Relaxed structures from a DFT study of the gas-phase ligand exchange B(CH3)3 + Zn(C2H5)2 → B(CH2CH3)(CH3)2 + Zn(C2H5)(CH3)

They can include metastable forms and fragments. Learned potentials proposed many of the starting structures.

A free molecule (1 B, 4 C and 11 H atoms, singlet), relaxed in ωB97X-D3(BJ):
16
pbc="F F F"
C 1.228 -1.698 0.076
H 1.459 -2.661 -0.408
H 0.93 -1.915 1.115
H 2.166 -1.122 0.124
C 0.136 -0.926 -0.668
H 0.427 -0.755 -1.723
H -0.78 -1.545 -0.757
B -0.349 0.453 -0.07
C 0.154 0.952 1.337
H -0.318 0.307 2.104
H -0.111 1.993 1.579
H 1.239 0.815 1.475
C -1.371 1.328 -0.893
H -1.836 0.821 -1.753
H -2.163 1.755 -0.254
H -0.813 2.2 -1.285

An intermediate (1 B, 7 C, 19 H and 1 Zn atoms, singlet), relaxed in ωB97X-D3(BJ):
28
pbc="F F F"
C 1.314 0.678 1.346
H 2.389 0.892 1.258
H 1.284 -0.292 1.899
H 0.871 1.389 2.058
B 0.642 1.064 -0.191
C 1.001 2.618 -0.434
H 2.092 2.787 -0.419
H 0.567 3.281 0.332
H 0.634 2.968 -1.415
C 1.377 0.187 -1.445
H 2.455 0.41 -1.421
H 0.96 0.58 -2.385
H 1.334 -0.92 -1.585
Zn 0.25 -0.975 0.22
C -0.207 -2.855 0.501
H -0.653 -2.968 1.504
H 0.726 -3.446 0.521
C -1.162 -3.415 -0.565
H -2.117 -2.864 -0.588
H -0.731 -3.347 -1.578
H -1.407 -4.477 -0.39
C -1.051 0.882 -0.256
H -1.526 -0.116 -0.441
H -1.303 1.403 -1.195
C -1.793 1.509 0.929
H -1.642 0.927 1.854
H -2.88 1.573 0.758
H -1.426 2.527 1.128
